Relaxed structures from a DFT study of a neutral Ge atom on Ga's site in clean GaN(10-10)

They can include metastable forms and reference structures, such as a clean host or a free molecule. Learned potentials proposed many of the starting structures, and made any amorphous part.

A slab (Ga79GeH16N80, net moment 1 μB), relaxed in r2SCAN+rVV10 with the first 48 atoms held:
176
Lattice="12.7076 0 0 0 10.3482 0 0 0 27.5" pbc="T T F"
H 0 4.658 6
H 3.177 4.658 6
H 6.354 4.658 6
H 9.531 4.658 6
H 0 9.832 6
H 3.177 9.832 6
H 6.354 9.832 6
H 9.531 9.832 6
H 0 2.281 6.529
H 3.177 2.281 6.529
H 6.354 2.281 6.529
H 9.531 2.281 6.529
H 0 7.455 6.529
H 3.177 7.455 6.529
H 6.354 7.455 6.529
H 9.531 7.455 6.529
Ga 0 0 7.483
Ga 3.177 0 7.483
Ga 6.354 0 7.483
Ga 9.531 0 7.483
N 0 1.949 7.483
N 3.177 1.949 7.483
N 6.354 1.949 7.483
N 9.531 1.949 7.483
Ga 0 5.174 7.483
Ga 3.177 5.174 7.483
Ga 6.354 5.174 7.483
Ga 9.531 5.174 7.483
N 0 7.123 7.483
N 3.177 7.123 7.483
N 6.354 7.123 7.483
N 9.531 7.123 7.483
Ga 1.589 2.587 8.4
Ga 4.765 2.587 8.4
Ga 7.942 2.587 8.4
Ga 11.119 2.587 8.4
N 1.589 4.536 8.4
N 4.765 4.536 8.4
N 7.942 4.536 8.4
N 11.119 4.536 8.4
Ga 1.589 7.761 8.4
Ga 4.765 7.761 8.4
Ga 7.942 7.761 8.4
Ga 11.119 7.761 8.4
N 1.589 9.71 8.4
N 4.765 9.71 8.4
N 7.942 9.71 8.4
N 11.119 9.71 8.4
N 1.589 1.93 10.217
N 4.765 1.932 10.218
N 7.942 1.929 10.217
N 11.119 1.93 10.217
Ga 1.587 5.148 10.23
Ga 4.765 5.148 10.229
Ga 7.944 5.148 10.23
Ga 11.119 5.147 10.23
N 1.589 7.106 10.217
N 4.765 7.105 10.216
N 7.941 7.106 10.217
N 11.119 7.105 10.216
Ga 1.588 10.321 10.231
Ga 4.765 10.324 10.228
Ga 7.943 10.321 10.231
Ga 11.119 10.322 10.229
Ga -0.001 2.571 11.147
Ga 3.175 2.574 11.143
Ga 6.355 2.574 11.142
Ga 9.532 2.571 11.147
Ga -0.001 7.744 11.146
Ga 3.177 7.742 11.144
Ga 6.354 7.742 11.144
Ga 9.532 7.744 11.146
N 0 4.518 11.156
N 3.177 4.52 11.157
N 6.354 4.52 11.157
N 9.531 4.518 11.156
N 0.001 9.692 11.156
N 3.184 9.691 11.166
N 6.347 9.691 11.166
N 9.53 9.692 11.156
N 0.001 1.928 12.978
N 3.176 1.928 12.979
N 6.355 1.928 12.979
N 9.53 1.928 12.978
Ga 3.175 5.149 12.992
Ga 6.356 5.149 12.992
Ga 9.533 5.151 12.991
Ga 12.705 5.151 12.991
N 0.001 7.102 12.977
N 3.181 7.107 12.979
N 6.35 7.106 12.979
N 9.53 7.102 12.977
Ga 3.158 10.333 12.987
Ga 6.373 10.333 12.987
Ga 9.536 10.326 12.989
Ga 12.703 10.326 12.989
Ga 1.584 2.576 13.896
Ga 4.765 2.569 13.878
Ga 7.947 2.576 13.896
Ga 11.119 2.571 13.898
N 1.589 4.52 13.903
N 4.765 4.506 13.907
N 7.942 4.52 13.904
N 11.119 4.516 13.904
Ga 1.585 7.74 13.895
Ga 4.765 7.723 13.898
Ga 7.946 7.74 13.895
Ga 11.119 7.743 13.896
N 1.589 9.689 13.903
N 7.942 9.689 13.903
N 11.119 9.69 13.904
N 4.766 9.71 13.956
N 1.59 1.922 15.732
N 4.766 1.857 15.731
N 7.941 1.921 15.732
N 11.119 1.921 15.734
N 1.593 7.101 15.734
N 4.765 7.09 15.728
N 7.938 7.101 15.734
N 11.119 7.097 15.732
Ga 1.578 10.323 15.747
Ga 7.952 10.323 15.747
Ga 1.588 5.138 15.761
Ga 4.766 5.131 15.76
Ga 7.943 5.138 15.761
Ga 11.119 5.14 15.76
Ge 4.766 10.311 15.752
Ga 11.119 10.315 15.758
Ga 3.164 2.575 16.639
Ga 6.367 2.575 16.639
Ga 9.533 2.583 16.626
Ga 12.706 2.583 16.626
Ga 3.182 7.734 16.622
Ga 6.349 7.734 16.622
Ga -0.001 7.751 16.623
Ga 9.532 7.751 16.623
N 3.23 9.709 16.617
N 6.301 9.708 16.617
N 0.001 4.519 16.656
N 3.182 4.504 16.651
N 6.349 4.504 16.651
N 9.53 4.519 16.656
N 0.009 9.691 16.653
N 9.522 9.691 16.653
N 0.001 1.901 18.507
N 3.181 1.903 18.51
N 6.35 1.903 18.51
N 9.53 1.901 18.507
N 3.179 7.075 18.492
N 6.352 7.075 18.492
N 9.533 7.072 18.504
N 12.705 7.072 18.504
Ga 3.178 5.125 18.595
Ga 6.353 5.125 18.595
Ga 9.533 5.127 18.594
Ga 12.706 5.127 18.595
Ga 3.186 10.319 18.631
Ga 6.345 10.319 18.632
Ga 9.534 10.308 18.588
Ga 12.705 10.308 18.588
Ga 1.586 2.709 19.189
Ga 4.765 2.711 19.22
Ga 7.945 2.709 19.188
Ga 11.119 2.709 19.172
Ga 1.588 7.871 19.167
Ga 4.766 7.862 19.196
Ga 7.943 7.871 19.168
Ga 11.119 7.883 19.168
N 1.589 4.512 19.385
N 4.766 4.519 19.391
N 7.942 4.512 19.385
N 11.119 4.508 19.389
N 1.593 9.674 19.354
N 4.765 9.669 19.391
N 7.939 9.674 19.354
N 11.119 9.683 19.38

A slab (Ga79GeH16N80, net moment 1 μB), relaxed in r2SCAN+rVV10 with the first 48 atoms held:
176
Lattice="12.7076 0 0 0 10.3482 0 0 0 27.5" pbc="T T F"
H 0 4.658 6
H 3.177 4.658 6
H 6.354 4.658 6
H 9.531 4.658 6
H 0 9.832 6
H 3.177 9.832 6
H 6.354 9.832 6
H 9.531 9.832 6
H 0 2.281 6.529
H 3.177 2.281 6.529
H 6.354 2.281 6.529
H 9.531 2.281 6.529
H 0 7.455 6.529
H 3.177 7.455 6.529
H 6.354 7.455 6.529
H 9.531 7.455 6.529
Ga 0 0 7.483
Ga 3.177 0 7.483
Ga 6.354 0 7.483
Ga 9.531 0 7.483
N 0 1.949 7.483
N 3.177 1.949 7.483
N 6.354 1.949 7.483
N 9.531 1.949 7.483
Ga 0 5.174 7.483
Ga 3.177 5.174 7.483
Ga 6.354 5.174 7.483
Ga 9.531 5.174 7.483
N 0 7.123 7.483
N 3.177 7.123 7.483
N 6.354 7.123 7.483
N 9.531 7.123 7.483
Ga 1.589 2.587 8.4
Ga 4.765 2.587 8.4
Ga 7.942 2.587 8.4
Ga 11.119 2.587 8.4
N 1.589 4.536 8.4
N 4.765 4.536 8.4
N 7.942 4.536 8.4
N 11.119 4.536 8.4
Ga 1.589 7.761 8.4
Ga 4.765 7.761 8.4
Ga 7.942 7.761 8.4
Ga 11.119 7.761 8.4
N 1.589 9.71 8.4
N 4.765 9.71 8.4
N 7.942 9.71 8.4
N 11.119 9.71 8.4
N 1.588 1.928 10.217
N 4.766 1.928 10.217
N 7.941 1.929 10.215
N 11.12 1.929 10.215
Ga 1.586 5.145 10.231
Ga 4.767 5.145 10.231
Ga 7.945 5.147 10.231
Ga 11.116 5.147 10.231
N 1.593 7.109 10.217
N 4.761 7.109 10.217
N 7.942 7.104 10.215
N 11.12 7.104 10.215
Ga 1.568 10.328 10.225
Ga 4.786 10.328 10.225
Ga 7.948 10.322 10.23
Ga 11.113 10.322 10.23
Ga 3.177 2.567 11.132
Ga 6.36 2.576 11.149
Ga 12.701 2.576 11.148
Ga 6.358 7.738 11.149
Ga 12.703 7.739 11.149
Ga 9.531 2.57 11.151
N 0.001 4.52 11.155
N 3.177 4.505 11.159
N 6.353 4.52 11.154
N 9.531 4.516 11.155
Ga 3.177 7.721 11.152
Ga 9.531 7.742 11.15
N 0.001 9.688 11.153
N 3.177 9.709 11.207
N 6.353 9.688 11.153
N 9.531 9.689 11.156
N 0.001 1.924 12.974
N 3.177 1.86 12.975
N 6.353 1.924 12.974
N 9.531 1.923 12.976
Ga 3.177 5.139 12.996
Ga 6.356 5.145 12.996
Ga 9.531 5.148 12.996
Ga 12.706 5.146 12.996
N 0.005 7.103 12.978
N 3.177 7.093 12.974
N 6.349 7.103 12.978
N 9.531 7.1 12.976
Ge 3.177 10.32 12.99
Ga 6.367 10.33 12.981
Ga 9.531 10.321 12.996
Ga 12.694 10.33 12.981
Ga 1.57 2.565 13.913
Ga 4.784 2.564 13.913
Ga 7.948 2.568 13.905
Ga 11.114 2.568 13.904
N 1.593 4.502 13.898
N 4.761 4.502 13.898
N 7.941 4.513 13.901
N 11.121 4.513 13.901
Ga 1.592 7.718 13.9
Ga 4.763 7.718 13.9
Ga 7.944 7.736 13.904
Ga 11.117 7.736 13.904
N 1.642 9.705 13.865
N 4.712 9.705 13.866
N 7.932 9.685 13.9
N 11.13 9.685 13.9
N 1.591 1.916 15.732
N 4.763 1.917 15.732
N 7.941 1.917 15.731
N 11.12 1.917 15.731
N 1.59 7.095 15.725
N 4.764 7.095 15.726
N 7.942 7.09 15.731
N 11.119 7.09 15.731
Ga 1.589 5.133 15.768
Ga 4.765 5.133 15.767
Ga 7.944 5.134 15.766
Ga 11.118 5.134 15.766
Ga 1.595 10.319 15.785
Ga 4.759 10.319 15.785
Ga 7.943 10.311 15.764
Ga 11.118 10.312 15.764
Ga 3.177 2.581 16.635
Ga 6.358 2.576 16.631
Ga 9.531 2.574 16.628
Ga 12.704 2.576 16.631
Ga 3.177 7.743 16.632
Ga 6.356 7.744 16.627
Ga 9.531 7.746 16.627
Ga 12.706 7.744 16.627
N 0.006 9.683 16.638
N 6.348 9.683 16.638
N 9.531 9.685 16.648
N 0.002 4.512 16.654
N 3.177 4.515 16.656
N 6.352 4.512 16.654
N 9.531 4.51 16.655
N 3.177 9.682 16.653
N 0.001 1.891 18.504
N 3.177 1.892 18.506
N 6.353 1.891 18.504
N 9.531 1.891 18.505
N 0.001 7.065 18.502
N 3.177 7.066 18.504
N 6.353 7.065 18.502
N 9.531 7.064 18.504
Ga 0 5.121 18.6
Ga 3.177 5.122 18.605
Ga 6.354 5.121 18.6
Ga 9.531 5.12 18.599
Ga 0.001 10.296 18.597
Ga 3.177 10.297 18.609
Ga 6.353 10.296 18.597
Ga 9.531 10.296 18.592
Ga 1.588 2.698 19.185
Ga 4.766 2.698 19.185
Ga 7.943 2.698 19.178
Ga 11.119 2.698 19.178
Ga 1.588 7.869 19.184
Ga 4.766 7.869 19.183
Ga 7.942 7.87 19.175
Ga 11.119 7.87 19.175
N 1.588 4.499 19.388
N 4.766 4.499 19.388
N 7.942 4.498 19.386
N 11.12 4.498 19.386
N 1.587 9.672 19.383
N 4.767 9.672 19.383
N 7.941 9.672 19.374
N 11.12 9.672 19.375

A slab (Ga79GeH16N80, net moment 1 μB), relaxed in r2SCAN+rVV10 with the first 48 atoms held:
176
Lattice="12.7076 0 0 0 10.3482 0 0 0 27.5" pbc="T T F"
H 0 4.658 6
H 3.177 4.658 6
H 6.354 4.658 6
H 9.531 4.658 6
H 0 9.832 6
H 3.177 9.832 6
H 6.354 9.832 6
H 9.531 9.832 6
H 0 2.281 6.529
H 3.177 2.281 6.529
H 6.354 2.281 6.529
H 9.531 2.281 6.529
H 0 7.455 6.529
H 3.177 7.455 6.529
H 6.354 7.455 6.529
H 9.531 7.455 6.529
Ga 0 0 7.483
Ga 3.177 0 7.483
Ga 6.354 0 7.483
Ga 9.531 0 7.483
N 0 1.949 7.483
N 3.177 1.949 7.483
N 6.354 1.949 7.483
N 9.531 1.949 7.483
Ga 0 5.174 7.483
Ga 3.177 5.174 7.483
Ga 6.354 5.174 7.483
Ga 9.531 5.174 7.483
N 0 7.123 7.483
N 3.177 7.123 7.483
N 6.354 7.123 7.483
N 9.531 7.123 7.483
Ga 1.589 2.587 8.4
Ga 4.765 2.587 8.4
Ga 7.942 2.587 8.4
Ga 11.119 2.587 8.4
N 1.589 4.536 8.4
N 4.765 4.536 8.4
N 7.942 4.536 8.4
N 11.119 4.536 8.4
Ga 1.589 7.761 8.4
Ga 4.765 7.761 8.4
Ga 7.942 7.761 8.4
Ga 11.119 7.761 8.4
N 1.589 9.71 8.4
N 4.765 9.71 8.4
N 7.942 9.71 8.4
N 11.119 9.71 8.4
N 1.588 1.928 10.217
N 4.766 1.928 10.217
N 7.941 1.929 10.215
N 11.12 1.929 10.214
Ga 1.587 5.145 10.232
Ga 4.767 5.145 10.232
Ga 7.945 5.147 10.232
Ga 11.116 5.147 10.231
N 1.593 7.109 10.217
N 4.761 7.109 10.217
N 7.942 7.104 10.215
N 11.12 7.104 10.215
Ga 1.568 10.327 10.225
Ga 4.786 10.327 10.225
Ga 7.948 10.321 10.23
Ga 11.113 10.321 10.229
Ga 3.177 2.567 11.132
Ga 6.36 2.576 11.148
Ga 9.531 2.571 11.149
Ga 12.701 2.577 11.147
N 0 9.688 11.15
N 0.001 4.521 11.154
N 3.177 4.505 11.158
N 6.353 4.52 11.154
N 9.531 4.517 11.154
Ga 3.177 7.721 11.154
Ga 6.358 7.738 11.151
Ga 9.53 7.741 11.152
Ga 12.704 7.738 11.151
N 3.177 9.709 11.205
N 6.353 9.688 11.15
N 9.531 9.689 11.153
N 0.001 1.924 12.971
N 3.177 1.859 12.972
N 6.353 1.923 12.971
N 9.531 1.922 12.973
Ga 0 5.147 12.997
Ga 3.178 5.14 12.998
Ga 6.355 5.146 12.998
Ga 9.529 5.149 12.997
N 0.006 7.104 12.979
N 3.178 7.093 12.974
N 6.348 7.103 12.977
N 9.53 7.1 12.977
Ge 3.178 10.318 12.989
Ga 6.366 10.328 12.98
Ga 9.53 10.319 12.993
Ga 12.695 10.329 12.978
Ga 1.57 2.565 13.909
Ga 4.784 2.564 13.912
Ga 7.947 2.569 13.901
Ga 11.114 2.569 13.899
N 1.593 4.501 13.896
N 4.761 4.5 13.896
N 7.941 4.513 13.899
N 11.121 4.513 13.898
Ga 1.596 7.717 13.907
Ga 4.762 7.716 13.908
Ga 7.94 7.734 13.912
Ga 11.117 7.735 13.905
N 1.641 9.704 13.857
N 4.712 9.704 13.858
N 7.933 9.684 13.891
N 11.13 9.684 13.893
N 1.589 1.912 15.723
N 4.763 1.912 15.725
N 7.943 1.913 15.722
N 11.12 1.916 15.724
N 1.598 7.097 15.727
N 4.764 7.089 15.722
N 7.934 7.092 15.733
N 11.119 7.09 15.732
Ga 1.595 5.139 15.77
Ga 4.765 5.133 15.773
Ga 7.937 5.14 15.768
Ga 11.118 5.135 15.765
Ga 1.599 10.311 15.78
Ga 4.759 10.311 15.786
Ga 7.939 10.304 15.758
Ga 11.118 10.308 15.757
Ga 3.177 2.58 16.624
Ga 6.358 2.576 16.62
Ga 9.528 2.575 16.614
Ga 12.706 2.577 16.616
N 0.002 4.512 16.648
N 9.53 4.51 16.65
Ga 0.006 7.74 16.621
Ga 9.522 7.743 16.622
N 0.005 9.68 16.626
N 3.175 9.676 16.635
N 6.35 9.676 16.619
N 9.532 9.682 16.637
N 3.176 4.51 16.653
N 6.353 4.507 16.651
Ga 3.202 7.736 16.673
Ga 6.331 7.736 16.668
N 0 1.89 18.489
N 3.167 1.874 18.482
N 6.363 1.873 18.48
N 9.531 1.889 18.491
N 0 7.067 18.502
N 3.19 7.07 18.506
N 6.338 7.07 18.504
N 9.531 7.065 18.504
Ga 0.004 5.124 18.598
Ga 3.185 5.144 18.62
Ga 6.345 5.143 18.615
Ga 9.526 5.122 18.596
Ga 0.006 10.292 18.585
Ga 3.195 10.266 18.599
Ga 6.334 10.264 18.587
Ga 9.525 10.291 18.581
Ga 1.595 2.702 19.138
Ga 4.766 2.671 19.13
Ga 7.935 2.7 19.136
Ga 11.118 2.705 19.135
Ga 1.612 7.868 19.15
Ga 7.917 7.866 19.146
Ga 11.118 7.881 19.139
N 1.588 4.492 19.381
N 4.765 4.458 19.365
N 7.941 4.49 19.379
N 11.119 4.496 19.376
N 1.584 9.667 19.365
N 4.767 9.665 19.353
N 7.944 9.666 19.356
N 11.12 9.677 19.36
Ga 4.767 7.8 19.557
